Relaxed structures: Fm-3m BaTe(100) on Pn-3m Ag2O(100)

1 cell of BaTe(100) on 1 of Ag2O(100), with [01-1] along [010]; the film is strained by −4.8% and −4.8% in the plane and +0.8% along its normal. The learned potential PET-MAD placed the film on the substrate, for up to three pairs of terminations. DFT then relaxed up to 6 Å on each side of the interface, with the rest of the substrate held and the rest of the film rigid, and the same atoms of each slab alone.

The interface (20 Ag, 6 Ba, 10 O and 6 Te atoms), relaxed in r2SCAN+rVV10:
42
Lattice="4.7286 0 0 0 4.7286 0 0 0 56" pbc="T T F"
Ag 3.579 1.167 6.971
O 2.055 2.689 7.198
Ag 1.121 1.397 8.469
Ag 3.346 3.624 8.47
O 0.004 0.011 9.558
Ag 3.56 1.176 10.789
Ag 1.177 3.559 10.773
O 2.364 2.364 11.968
Ag 1.182 1.182 13.15
Ag 3.546 3.546 13.15
O 0 0 14.332
Ag 3.546 1.182 15.514
Ag 1.182 3.546 15.514
O 2.364 2.364 16.696
Ag 1.182 1.182 17.879
Ag 3.546 3.546 17.879
O 0 0 19.061
Ag 3.546 1.182 20.243
Ag 1.182 3.546 20.243
O 2.364 2.364 21.425
Ag 1.182 1.182 22.607
Ag 3.546 3.546 22.607
O 0 0 23.789
Ag 3.48 1.153 24.951
Ag 1.146 3.494 24.959
O 2.278 2.282 26.175
Ag 0.874 1.19 27.243
Ag 3.372 3.684 27.246
O 4.277 0.283 28.508
Ag 1.144 3.416 28.918
Ba 3.923 0.649 30.986
Te 1.587 2.985 31.5
Te 3.902 0.667 34.812
Ba 1.537 3.032 34.932
Ba 3.903 0.665 38.415
Te 1.539 3.03 38.415
Te 3.903 0.665 41.955
Ba 1.539 3.03 41.955
Ba 3.907 0.671 45.51
Te 1.545 3.037 45.487
Ba 1.545 3.035 48.948
Te 3.909 0.672 49.039

The strained slab of Fm-3m BaTe(100) alone (6 Ba and 6 Te atoms), relaxed in r2SCAN+rVV10:
12
Lattice="4.7286 0 0 0 4.7286 0 0 0 30.72" pbc="T T F"
Te 1.55 3.033 6.505
Ba 3.914 0.668 6.598
Ba 1.546 3.031 10.034
Te 3.911 0.668 10.063
Ba 3.907 0.661 13.591
Te 1.543 3.025 13.591
Te 3.907 0.661 17.131
Ba 1.543 3.025 17.131
Ba 3.911 0.667 20.686
Te 1.549 3.033 20.663
Ba 1.549 3.031 24.124
Te 3.914 0.668 24.216
